Relaxed structures from a DFT study of Ca on Zn's site at the inversion domain boundary of the type IDB* on (10-10) in ZnO (P63mc)

They can include metastable forms and reference structures, such as a clean host or a free molecule. Learned potentials proposed many of the starting structures, and made any amorphous part.

A guest at one site (CaO144Zn143), relaxed in r2SCAN:
288
Lattice="9.7068 0 0 0 10.4233 0 0 0 33.7427" pbc="T T T"
O 6.471 3.226 0.824
O 0.003 3.223 0.851
O 3.232 3.223 0.851
Zn 3.238 5.201 0.859
Zn 6.471 5.202 0.852
Zn 9.705 5.201 0.859
O 0.001 8.433 0.863
O 3.235 8.433 0.863
O 6.471 8.433 0.859
Zn 0.002 10.41 0.866
Zn 3.233 10.41 0.866
Zn 6.471 10.409 0.861
O 1.618 0.621 1.8
O 4.853 0.612 1.796
O 8.089 0.612 1.796
Zn 1.618 2.599 1.787
Zn 4.862 2.59 1.755
Zn 8.08 2.59 1.755
O 1.618 5.825 1.79
O 4.857 5.835 1.784
O 8.086 5.835 1.784
Zn 1.618 7.803 1.795
Zn 4.855 7.811 1.795
Zn 8.088 7.811 1.795
O 4.877 3.228 3.607
O 8.065 3.228 3.607
Zn 4.859 5.201 3.65
Zn 8.083 5.201 3.65
Zn 1.618 0.005 3.671
O 1.618 3.213 3.665
Zn 1.618 5.195 3.658
O 4.861 8.443 3.663
O 8.081 8.443 3.663
O 1.618 8.45 3.657
Zn 4.858 10.421 3.671
Zn 8.084 10.421 3.671
Zn 3.275 2.582 4.541
Zn 9.667 2.582 4.541
O 3.237 0.604 4.618
O 6.471 0.632 4.605
O 9.705 0.604 4.618
Zn 6.471 2.612 4.581
O 6.471 5.825 4.601
O 3.237 5.858 4.561
O 9.706 5.858 4.561
Zn -0.001 7.83 4.58
Zn 3.236 7.83 4.58
Zn 6.471 7.799 4.595
O 3.433 3.297 6.339
O 9.509 3.297 6.339
Zn 3.309 5.255 6.424
Zn 9.634 5.255 6.424
Zn 6.471 0.004 6.475
O 6.471 3.226 6.455
Zn 6.471 5.199 6.481
O 0.017 8.403 6.476
O 3.219 8.403 6.476
O 6.471 8.45 6.461
Zn 0.024 10.399 6.503
Zn 3.212 10.399 6.503
O 1.618 0.574 7.442
O 4.847 0.571 7.407
O 8.095 0.571 7.407
Zn 4.889 2.6 7.382
Zn 8.053 2.6 7.382
O 1.618 5.636 7.409
O 4.874 5.843 7.405
O 8.068 5.843 7.405
Zn 1.618 7.752 7.382
Zn 4.863 7.863 7.393
Zn 8.08 7.863 7.393
Ca 1.618 2.871 7.459
O 1.618 7.817 9.345
Zn 1.618 0.616 9.405
Zn 4.846 0.611 9.376
Zn 8.097 0.611 9.376
O 4.845 2.646 9.358
O 8.098 2.646 9.358
Zn 1.618 5.809 9.402
Zn 4.858 5.845 9.369
Zn 8.084 5.845 9.369
O 4.856 7.874 9.362
O 8.087 7.874 9.362
O 1.618 2.601 9.63
O 3.243 0 10.305
O 6.471 0.031 10.29
O 9.7 0 10.305
Zn 6.471 3.247 10.269
O 3.252 5.228 10.296
O 6.471 5.229 10.283
O 9.691 5.228 10.296
Zn 0.007 8.449 10.271
Zn 3.229 8.449 10.271
Zn 6.471 8.475 10.279
Zn 3.278 3.244 10.373
Zn 9.665 3.244 10.372
O 6.471 7.841 12.15
Zn 3.239 0.646 12.171
Zn 9.704 0.646 12.171
Zn 6.471 0.658 12.164
O 3.262 2.618 12.233
O 6.471 2.635 12.152
O 9.681 2.618 12.233
Zn 3.24 5.865 12.172
Zn 6.471 5.867 12.154
Zn 9.703 5.865 12.172
O 0.002 7.837 12.152
O 3.234 7.837 12.152
O 1.618 0.018 13.094
O 4.86 0.019 13.096
O 8.082 0.019 13.096
Zn 1.618 3.246 13.106
Zn 4.879 3.262 13.125
Zn 8.063 3.262 13.125
O 1.618 5.228 13.086
O 4.86 5.24 13.094
O 8.082 5.24 13.094
Zn 1.618 8.465 13.086
Zn 4.854 8.466 13.083
Zn 8.089 8.466 13.083
Zn 4.856 0.65 14.962
Zn 8.087 0.65 14.962
Zn 1.618 0.652 14.961
O 1.618 2.628 14.978
O 4.863 2.627 14.985
O 8.08 2.627 14.985
Zn 1.618 5.86 14.957
Zn 4.856 5.868 14.963
Zn 8.087 5.868 14.963
O 1.618 7.838 14.954
O 4.854 7.844 14.954
O 8.089 7.844 14.954
O 0 0.023 15.891
O 3.236 0.023 15.891
O 6.471 0.023 15.897
Zn 3.237 3.258 15.898
Zn 6.471 3.263 15.918
Zn 9.705 3.258 15.898
O -0.001 5.236 15.889
O 3.236 5.236 15.889
O 6.471 5.24 15.896
Zn 0.001 8.47 15.886
Zn 3.235 8.47 15.886
Zn 6.471 8.47 15.887
Zn 0 0.654 17.758
Zn 3.236 0.654 17.758
Zn 6.471 0.653 17.762
O 0 2.632 17.765
O 3.236 2.632 17.765
O 6.471 2.63 17.778
Zn 0 5.867 17.756
Zn 3.235 5.867 17.756
Zn 6.471 5.869 17.763
O 0 7.844 17.754
O 3.236 7.844 17.754
O 6.471 7.846 17.756
O 1.618 0.027 18.689
O 4.852 0.027 18.691
O 8.091 0.027 18.691
Zn 1.618 3.263 18.69
Zn 4.851 3.263 18.696
Zn 8.092 3.263 18.696
O 1.618 5.24 18.687
O 4.852 5.241 18.69
O 8.09 5.241 18.69
Zn 1.618 8.474 18.684
Zn 4.853 8.474 18.685
Zn 8.09 8.474 18.685
Zn 1.618 0.657 20.556
Zn 4.853 0.657 20.558
Zn 8.09 0.657 20.558
O 1.618 2.635 20.557
O 4.853 2.635 20.562
O 8.09 2.635 20.562
Zn 1.618 5.87 20.556
Zn 4.853 5.87 20.558
Zn 8.09 5.87 20.558
O 1.618 7.847 20.552
O 4.853 7.848 20.553
O 8.089 7.848 20.553
O 0.001 0.031 21.486
O 3.235 0.031 21.486
O 6.471 0.031 21.486
Zn 0.001 3.27 21.481
Zn 3.234 3.27 21.481
Zn 6.471 3.27 21.481
O 0.001 5.244 21.485
O 3.235 5.244 21.485
O 6.471 5.244 21.485
Zn 0.001 8.481 21.477
Zn 3.235 8.481 21.477
Zn 6.471 8.481 21.477
O 0 2.632 23.349
O 3.236 2.632 23.349
O 6.471 2.632 23.349
O 0 7.845 23.346
O 3.236 7.845 23.346
O 6.471 7.845 23.346
Zn 0 0.653 23.362
Zn 3.236 0.653 23.362
Zn 6.471 0.653 23.362
Zn 0 5.866 23.361
Zn 3.236 5.866 23.361
Zn 6.471 5.865 23.361
O 1.618 0.05 24.27
O 4.853 0.05 24.27
O 8.089 0.05 24.27
Zn 1.618 3.234 24.256
Zn 4.853 3.234 24.256
Zn 8.089 3.234 24.256
O 1.618 5.262 24.269
O 4.853 5.262 24.269
O 8.089 5.262 24.269
Zn 1.618 8.445 24.256
Zn 4.854 8.445 24.256
Zn 8.089 8.445 24.256
Zn 1.618 0.011 26.237
Zn 4.854 0.011 26.238
Zn 8.089 0.011 26.238
O 1.618 3.196 26.222
O 4.853 3.196 26.222
O 8.089 3.196 26.222
Zn 1.618 5.224 26.236
Zn 4.853 5.224 26.236
Zn 8.089 5.224 26.236
O 1.618 8.406 26.223
O 4.854 8.406 26.223
O 8.089 8.406 26.223
O 0 0.612 27.146
O 3.236 0.612 27.146
O 6.471 0.612 27.147
Zn 0 2.591 27.128
Zn 3.235 2.591 27.128
Zn 6.471 2.591 27.129
O 0 5.825 27.144
O 3.236 5.825 27.144
O 6.471 5.824 27.145
Zn 0 7.804 27.132
Zn 3.236 7.804 27.132
Zn 6.471 7.804 27.132
O 0.002 3.214 29.003
O 3.234 3.214 29.003
O 6.471 3.214 29.005
Zn 0.001 5.188 29.014
Zn 3.235 5.188 29.014
Zn 6.471 5.188 29.014
O 0.001 8.425 29.008
O 3.235 8.425 29.008
O 6.471 8.425 29.009
Zn 0.001 10.399 29.016
Zn 3.235 10.399 29.016
Zn 6.471 10.399 29.017
O 1.618 0.609 29.94
O 4.853 0.609 29.939
O 8.09 0.609 29.939
Zn 1.618 2.587 29.932
Zn 4.852 2.587 29.928
Zn 8.091 2.587 29.928
O 1.618 5.822 29.938
O 4.853 5.822 29.935
O 8.09 5.822 29.935
Zn 1.618 7.8 29.939
Zn 4.853 7.8 29.937
Zn 8.089 7.8 29.937
O 1.618 3.219 31.798
O 4.848 3.218 31.794
O 8.094 3.218 31.794
Zn 1.618 5.196 31.806
Zn 4.852 5.196 31.803
Zn 8.09 5.196 31.803
O 1.618 8.429 31.807
O 4.852 8.429 31.805
O 8.09 8.429 31.805
Zn 1.618 10.406 31.809
Zn 4.851 10.406 31.808
Zn 8.091 10.406 31.808
O 0 0.613 32.74
O 3.235 0.613 32.74
O 6.471 0.611 32.735
Zn 0.002 2.591 32.729
Zn 3.234 2.591 32.729
Zn 6.471 2.588 32.709
O 0 5.826 32.734
O 3.236 5.826 32.734
O 6.471 5.827 32.727
Zn 0 7.803 32.739
Zn 3.236 7.803 32.739
Zn 6.471 7.804 32.735

A guest at one site (CaO144Zn143), relaxed in r2SCAN:
288
Lattice="9.7068 0 0 0 10.4233 0 0 0 33.7427" pbc="T T T"
Zn 0 10.399 0.845
Zn 3.257 10.387 0.832
Zn 6.45 10.387 0.832
O 0 3.204 0.863
O 3.242 3.206 0.854
O 6.464 3.206 0.854
Zn 0 5.181 0.866
Zn 3.238 5.182 0.862
Zn 6.468 5.182 0.862
O 0 8.419 0.86
O 3.241 8.41 0.859
O 6.465 8.41 0.859
O 1.639 0.598 1.736
O 8.068 0.598 1.736
O 4.853 0.596 1.797
Zn 1.625 2.572 1.782
Zn 4.853 2.576 1.795
Zn 8.082 2.572 1.782
O 1.62 5.812 1.794
O 4.853 5.803 1.806
O 8.087 5.812 1.794
Zn 1.619 7.788 1.785
Zn 4.853 7.779 1.798
Zn 8.088 7.788 1.785
O 1.645 3.209 3.647
O 8.061 3.209 3.647
Zn 1.639 10.389 3.594
Zn 8.068 10.389 3.594
O 4.853 3.189 3.667
Zn 1.637 5.18 3.66
Zn 4.853 5.168 3.673
Zn 8.07 5.18 3.66
O 1.612 8.405 3.661
O 4.853 8.416 3.664
O 8.095 8.405 3.661
Zn 4.853 10.394 3.666
O 0 0.662 4.373
Zn 0 2.614 4.537
O 3.226 0.575 4.605
O 6.48 0.575 4.605
Zn 3.236 2.555 4.6
Zn 6.47 2.555 4.6
O 0 5.742 4.601
O 3.241 5.812 4.606
O 6.466 5.812 4.606
Zn 0 7.716 4.57
Zn 3.235 7.787 4.589
Zn 6.471 7.787 4.589
Ca -0.001 0.02 6.471
O 0 3.118 6.467
O 3.256 3.215 6.458
O 6.45 3.215 6.458
Zn 0 5.132 6.487
Zn 3.254 5.187 6.479
Zn 6.452 5.187 6.479
O 0 8.232 6.463
O 3.225 8.405 6.467
O 6.481 8.405 6.467
Zn 3.266 10.389 6.496
Zn 6.439 10.389 6.496
O 4.853 0.574 7.423
Zn 4.853 2.595 7.395
Zn 1.66 2.659 7.432
Zn 8.045 2.659 7.432
O 1.621 5.707 7.421
O 8.085 5.707 7.421
O 4.853 5.807 7.408
Zn 1.632 7.731 7.381
Zn 8.074 7.731 7.381
Zn 4.853 7.832 7.386
O 1.784 0.656 7.511
O 7.921 0.656 7.511
O 1.621 7.85 9.348
O 8.086 7.85 9.348
Zn 4.853 0.619 9.387
Zn 1.652 0.678 9.445
Zn 8.055 0.678 9.445
O 1.619 2.711 9.4
O 4.853 2.653 9.364
O 8.088 2.711 9.4
Zn 1.621 5.816 9.392
Zn 8.085 5.816 9.392
Zn 4.853 5.858 9.377
O 4.853 7.886 9.352
Zn 0 8.475 10.25
O 0 0.041 10.285
O 3.253 0.028 10.337
O 6.453 0.028 10.337
Zn 0 3.286 10.311
Zn 3.256 3.275 10.297
Zn 6.451 3.275 10.297
O 0 5.263 10.314
O 3.249 5.253 10.303
O 6.457 5.253 10.304
Zn 3.229 8.474 10.269
Zn 6.478 8.474 10.269
O 0 7.877 12.141
Zn 0 0.667 12.167
Zn 3.245 0.676 12.194
Zn 6.462 0.676 12.194
O 0 2.643 12.176
O 3.24 2.652 12.171
O 6.467 2.652 12.172
Zn 0 5.904 12.177
Zn 3.238 5.89 12.172
Zn 6.469 5.89 12.172
O 3.236 7.862 12.152
O 6.471 7.862 12.152
O 1.616 0.045 13.098
O 4.853 0.039 13.121
O 8.091 0.045 13.098
Zn 1.619 3.279 13.095
Zn 4.853 3.281 13.105
Zn 8.088 3.279 13.095
O 1.617 5.258 13.093
O 4.853 5.258 13.1
O 8.089 5.258 13.093
Zn 1.618 8.491 13.081
Zn 4.853 8.486 13.084
Zn 8.088 8.491 13.081
Zn 1.616 0.674 14.964
Zn 4.854 0.674 14.981
Zn 8.091 0.674 14.964
O 1.619 2.651 14.963
O 4.854 2.651 14.97
O 8.088 2.651 14.963
Zn 1.618 5.886 14.961
Zn 4.853 5.887 14.966
Zn 8.089 5.886 14.961
O 1.617 7.863 14.951
O 4.853 7.862 14.956
O 8.09 7.863 14.951
O 0 0.044 15.894
O 3.231 0.043 15.898
O 6.476 0.043 15.898
Zn 0 3.279 15.891
Zn 3.234 3.28 15.895
Zn 6.473 3.28 15.895
O 0 5.257 15.89
O 3.235 5.257 15.893
O 6.472 5.257 15.893
Zn 0 8.49 15.884
Zn 3.234 8.49 15.885
Zn 6.473 8.489 15.885
Zn 0 0.672 17.76
Zn 3.234 0.672 17.763
Zn 6.473 0.672 17.763
O 0 2.65 17.758
O 3.235 2.65 17.761
O 6.472 2.65 17.761
Zn 0 5.884 17.757
Zn 3.235 5.885 17.76
Zn 6.472 5.885 17.76
O 0 7.861 17.752
O 3.235 7.862 17.754
O 6.472 7.862 17.754
O 1.616 0.043 18.691
O 4.854 0.043 18.69
O 8.091 0.043 18.691
Zn 1.617 3.279 18.688
Zn 4.854 3.279 18.688
Zn 8.09 3.279 18.688
O 1.617 5.256 18.689
O 4.854 5.256 18.689
O 8.09 5.256 18.688
Zn 1.617 8.49 18.684
Zn 4.854 8.49 18.683
Zn 8.09 8.49 18.683
Zn 1.618 0.67 20.558
Zn 4.854 0.67 20.557
Zn 8.09 0.67 20.558
O 1.618 2.648 20.555
O 4.854 2.648 20.555
O 8.089 2.648 20.555
Zn 1.618 5.882 20.557
Zn 4.854 5.882 20.557
Zn 8.089 5.882 20.557
O 1.618 7.86 20.551
O 4.854 7.86 20.551
O 8.089 7.86 20.551
O 0 0.042 21.485
O 3.236 0.042 21.484
O 6.471 0.042 21.484
Zn 0 3.281 21.478
Zn 3.236 3.281 21.477
Zn 6.472 3.281 21.477
O 0 5.254 21.485
O 3.236 5.254 21.485
O 6.471 5.254 21.485
Zn 0 8.492 21.475
Zn 3.236 8.492 21.475
Zn 6.471 8.492 21.474
O 0 2.641 23.346
O 3.236 2.641 23.346
O 6.472 2.641 23.346
O 0 7.852 23.343
O 3.236 7.852 23.343
O 6.471 7.852 23.343
Zn 0 0.661 23.361
Zn 3.236 0.661 23.361
Zn 6.472 0.661 23.361
Zn 0 5.872 23.362
Zn 3.236 5.872 23.362
Zn 6.471 5.872 23.362
O 1.618 0.056 24.267
O 4.854 0.056 24.267
O 8.089 0.056 24.267
Zn 1.618 3.24 24.255
Zn 4.854 3.24 24.255
Zn 8.089 3.24 24.255
O 1.618 5.269 24.27
O 4.854 5.269 24.27
O 8.089 5.269 24.27
Zn 1.618 8.451 24.253
Zn 4.854 8.451 24.253
Zn 8.089 8.451 24.253
Zn 1.617 0.014 26.233
Zn 4.854 0.014 26.233
Zn 8.09 0.014 26.233
O 1.617 3.198 26.222
O 4.854 3.198 26.222
O 8.09 3.198 26.222
Zn 1.617 5.226 26.237
Zn 4.854 5.226 26.237
Zn 8.09 5.226 26.237
O 1.617 8.408 26.22
O 4.854 8.408 26.22
O 8.09 8.408 26.22
O 0 0.613 27.144
O 3.235 0.613 27.14
O 6.472 0.613 27.14
Zn 0 2.593 27.13
Zn 3.235 2.593 27.128
Zn 6.472 2.593 27.128
O 0 5.825 27.149
O 3.236 5.824 27.147
O 6.472 5.824 27.147
Zn 0 7.804 27.129
Zn 3.235 7.804 27.127
Zn 6.472 7.804 27.127
O 0 3.21 29.008
O 3.234 3.211 29.006
O 6.473 3.211 29.006
Zn 0 5.184 29.017
Zn 3.235 5.184 29.015
Zn 6.473 5.184 29.015
O 0 8.421 29.007
O 3.235 8.421 29.005
O 6.472 8.421 29.006
Zn 0 10.395 29.011
Zn 3.233 10.395 29.006
Zn 6.474 10.395 29.006
O 1.618 0.604 29.932
O 4.854 0.605 29.922
O 8.089 0.604 29.932
Zn 1.618 2.582 29.935
Zn 4.854 2.583 29.929
Zn 8.089 2.582 29.935
O 1.618 5.816 29.942
O 4.854 5.815 29.938
O 8.089 5.816 29.942
Zn 1.618 7.793 29.935
Zn 4.854 7.792 29.93
Zn 8.089 7.793 29.935
O 1.618 3.208 31.805
O 4.853 3.208 31.797
O 8.089 3.208 31.805
Zn 1.617 5.184 31.809
Zn 4.853 5.184 31.805
Zn 8.09 5.184 31.809
O 1.618 8.418 31.805
O 4.853 8.416 31.8
O 8.089 8.418 31.805
Zn 1.619 10.396 31.799
Zn 4.853 10.392 31.782
Zn 8.088 10.396 31.799
O 0 0.603 32.721
O 3.243 0.601 32.716
O 6.464 0.601 32.716
Zn 0 2.58 32.735
Zn 3.238 2.579 32.73
Zn 6.469 2.579 32.73
O 0 5.812 32.741
O 3.237 5.811 32.738
O 6.47 5.811 32.738
Zn 0 7.79 32.735
Zn 3.237 7.787 32.732
Zn 6.47 7.787 32.732

A guest at one site (CaO144Zn143), relaxed in r2SCAN:
288
Lattice="9.7068 0 0 0 10.4233 0 0 0 33.7427" pbc="T T T"
O 3.26 3.219 0.809
O 6.446 3.219 0.809
O 0 3.2 0.862
Zn 0 5.181 0.859
Zn 3.242 5.193 0.851
Zn 6.464 5.193 0.851
O 0 8.438 0.858
O 3.241 8.433 0.859
O 6.465 8.433 0.859
Zn 0 10.416 0.868
Zn 3.24 10.41 0.862
Zn 6.466 10.41 0.862
Zn 1.658 2.586 1.746
Zn 8.048 2.586 1.746
O 1.622 0.602 1.81
O 4.853 0.618 1.803
O 8.085 0.602 1.81
Zn 4.853 2.599 1.783
O 1.619 5.832 1.767
O 4.853 5.823 1.799
O 8.087 5.832 1.768
Zn 1.619 7.804 1.778
Zn 4.853 7.8 1.799
Zn 8.088 7.804 1.778
O 1.785 3.284 3.557
O 7.921 3.284 3.558
Zn 1.663 5.24 3.641
Zn 8.044 5.24 3.641
O 4.853 3.219 3.651
Zn 4.853 5.191 3.668
O 1.62 8.365 3.667
O 4.853 8.437 3.666
O 8.086 8.366 3.667
Zn 1.627 10.344 3.667
Zn 8.08 10.344 3.667
Zn 4.853 10.414 3.671
O 0 0.434 4.618
O 3.228 0.598 4.609
O 6.479 0.598 4.609
Ca 0 2.644 4.631
Zn 3.269 2.576 4.59
Zn 6.437 2.576 4.59
O 0 5.736 4.615
O 3.255 5.834 4.622
O 6.451 5.834 4.622
Zn 0 7.749 4.607
Zn 3.251 7.802 4.613
Zn 6.456 7.802 4.613
Zn 3.233 0.001 6.496
Zn 6.474 0.001 6.496
O 3.227 3.206 6.473
O 6.481 3.206 6.474
Zn 3.239 5.192 6.487
Zn 6.468 5.193 6.487
O 0 8.374 6.487
O 3.242 8.443 6.48
O 6.464 8.443 6.48
Zn 0 10.355 6.516
Zn 0 5.25 6.556
O 0 3.296 6.726
O 1.611 0.588 7.416
O 4.853 0.6 7.405
O 8.096 0.589 7.416
Zn 4.854 2.626 7.393
O 1.648 5.82 7.421
O 4.853 5.792 7.408
O 8.059 5.82 7.421
Zn 1.637 7.838 7.406
Zn 4.853 7.824 7.393
Zn 8.07 7.838 7.406
Zn 1.646 2.63 7.475
Zn 8.061 2.631 7.475
Zn 1.619 0.605 9.39
Zn 4.853 0.632 9.375
Zn 8.087 0.605 9.39
O 1.635 2.63 9.429
O 8.071 2.63 9.429
O 4.853 2.663 9.362
Zn 1.624 5.844 9.388
Zn 4.853 5.833 9.375
Zn 8.083 5.844 9.388
O 1.621 7.874 9.374
O 4.853 7.861 9.36
O 8.085 7.874 9.374
O 0 0.017 10.3
O 3.245 0.022 10.296
O 6.461 0.022 10.296
Zn 0 3.255 10.287
Zn 3.251 3.26 10.306
Zn 6.455 3.26 10.306
O 0 5.237 10.287
O 3.239 5.239 10.299
O 6.467 5.239 10.299
Zn 0 8.463 10.285
Zn 3.244 8.467 10.282
Zn 6.463 8.467 10.282
Zn 0 0.667 12.166
Zn 3.238 0.662 12.165
Zn 6.468 0.662 12.166
O 0 2.639 12.169
O 3.243 2.635 12.176
O 6.464 2.635 12.176
Zn 0 5.869 12.162
Zn 3.237 5.877 12.169
Zn 6.469 5.877 12.169
O 0 7.844 12.16
O 3.237 7.85 12.159
O 6.469 7.85 12.159
O 1.618 0.031 13.088
O 4.853 0.03 13.094
O 8.088 0.031 13.088
Zn 1.618 3.264 13.092
Zn 4.853 3.267 13.107
Zn 8.088 3.264 13.092
O 1.618 5.242 13.088
O 4.853 5.245 13.095
O 8.088 5.242 13.088
Zn 1.617 8.476 13.085
Zn 4.853 8.477 13.091
Zn 8.089 8.476 13.085
Zn 1.618 0.66 14.956
Zn 4.853 0.66 14.961
Zn 8.088 0.66 14.956
O 1.618 2.637 14.96
O 4.853 2.637 14.971
O 8.088 2.637 14.96
Zn 1.617 5.873 14.956
Zn 4.853 5.874 14.963
Zn 8.089 5.873 14.956
O 1.617 7.85 14.954
O 8.088 7.85 14.954
O 4.853 7.85 14.958
O -0.001 0.032 15.886
O 3.234 0.032 15.888
O 6.472 0.032 15.888
Zn -0.001 3.267 15.888
Zn 3.233 3.267 15.892
Zn 6.473 3.267 15.892
O -0.001 5.244 15.886
O 3.234 5.245 15.888
O 6.472 5.245 15.888
Zn -0.001 8.478 15.884
Zn 3.234 8.478 15.887
Zn 6.472 8.478 15.887
Zn -0.001 0.662 17.753
Zn 3.234 0.662 17.755
Zn 6.471 0.662 17.755
O -0.001 2.639 17.754
O 3.234 2.639 17.758
O 6.471 2.639 17.758
Zn -0.001 5.874 17.753
Zn 3.234 5.874 17.755
Zn 6.471 5.874 17.755
O -0.001 7.851 17.752
O 3.235 7.851 17.754
O 6.471 7.851 17.754
O 1.616 0.034 18.685
O 4.853 0.034 18.685
O 8.089 0.034 18.685
Zn 1.616 3.269 18.684
Zn 4.853 3.269 18.684
Zn 8.089 3.269 18.684
O 1.616 5.246 18.684
O 4.853 5.246 18.684
O 8.089 5.246 18.684
Zn 1.617 8.481 18.682
Zn 4.853 8.481 18.682
Zn 8.089 8.481 18.682
O 1.617 7.853 20.55
O 4.853 7.853 20.55
O 8.088 7.853 20.55
Zn 1.617 0.663 20.553
Zn 4.853 0.663 20.553
Zn 8.088 0.663 20.553
O 1.617 2.64 20.551
O 4.853 2.64 20.551
O 8.088 2.64 20.551
Zn 1.617 5.875 20.552
Zn 4.853 5.875 20.552
Zn 8.088 5.875 20.552
O -0.001 0.036 21.481
O 3.235 0.036 21.481
O 6.47 0.036 21.481
Zn -0.001 3.274 21.472
Zn 3.235 3.274 21.472
Zn 6.47 3.274 21.472
O -0.001 5.248 21.48
O 3.235 5.248 21.48
O 6.47 5.248 21.48
Zn -0.001 8.486 21.473
Zn 3.235 8.486 21.473
Zn 6.47 8.486 21.473
O -0.001 2.636 23.34
O 3.235 2.636 23.341
O 6.47 2.636 23.341
O -0.001 7.849 23.342
O 3.235 7.849 23.342
O 6.47 7.849 23.342
Zn -0.001 0.656 23.358
Zn 3.235 0.656 23.358
Zn 6.47 0.656 23.358
Zn -0.001 5.869 23.356
Zn 3.235 5.869 23.357
Zn 6.47 5.869 23.357
Zn 1.617 3.237 24.248
Zn 4.853 3.237 24.249
Zn 8.089 3.237 24.248
O 1.617 0.053 24.266
O 4.853 0.053 24.266
O 8.088 0.053 24.266
O 1.617 5.266 24.264
O 4.853 5.265 24.264
O 8.088 5.266 24.264
Zn 1.617 8.448 24.252
Zn 4.853 8.448 24.252
Zn 8.088 8.448 24.252
Zn 1.616 0.012 26.233
Zn 4.853 0.012 26.234
Zn 8.089 0.012 26.233
O 1.615 3.196 26.214
O 4.853 3.196 26.215
O 8.09 3.197 26.214
Zn 1.616 5.225 26.231
Zn 4.853 5.225 26.232
Zn 8.089 5.225 26.231
O 1.616 8.408 26.219
O 4.853 8.408 26.219
O 8.089 8.408 26.219
O -0.001 0.612 27.144
O 3.234 0.612 27.142
O 6.471 0.612 27.142
Zn -0.001 2.592 27.123
Zn 3.233 2.592 27.119
Zn 6.472 2.592 27.119
O -0.001 5.825 27.142
O 3.234 5.825 27.139
O 6.471 5.825 27.139
Zn -0.001 7.804 27.129
Zn 3.234 7.804 27.127
Zn 6.471 7.804 27.127
O -0.001 3.214 28.998
O 3.23 3.213 28.994
O 6.475 3.214 28.994
Zn -0.001 5.188 29.011
Zn 3.233 5.187 29.009
Zn 6.472 5.187 29.009
O -0.001 8.424 29.006
O 3.233 8.424 29.004
O 6.472 8.424 29.004
Zn -0.001 10.398 29.013
Zn 3.233 10.398 29.012
Zn 6.473 10.398 29.012
O 1.617 0.608 29.939
O 4.853 0.606 29.932
O 8.089 0.608 29.939
Zn 1.615 2.586 29.926
Zn 4.853 2.584 29.907
Zn 8.09 2.586 29.926
O 1.617 5.82 29.935
O 4.853 5.822 29.927
O 8.088 5.82 29.935
Zn 1.617 7.798 29.935
Zn 4.853 7.799 29.93
Zn 8.089 7.798 29.935
O 1.614 3.215 31.793
O 4.853 3.219 31.767
O 8.092 3.215 31.793
Zn 1.618 5.193 31.803
Zn 4.853 5.195 31.795
Zn 8.087 5.193 31.803
O 1.616 8.425 31.804
O 4.853 8.426 31.799
O 8.09 8.425 31.804
Zn 1.615 10.402 31.807
Zn 4.853 10.401 31.8
Zn 8.091 10.402 31.807
O -0.001 0.611 32.741
O 3.236 0.606 32.734
O 6.47 0.606 32.734
Zn -0.001 2.589 32.728
Zn 3.243 2.583 32.698
Zn 6.462 2.583 32.698
O -0.001 5.818 32.734
O 3.238 5.826 32.727
O 6.468 5.826 32.727
Zn -0.001 7.796 32.737
Zn 3.237 7.802 32.734
Zn 6.469 7.802 32.734
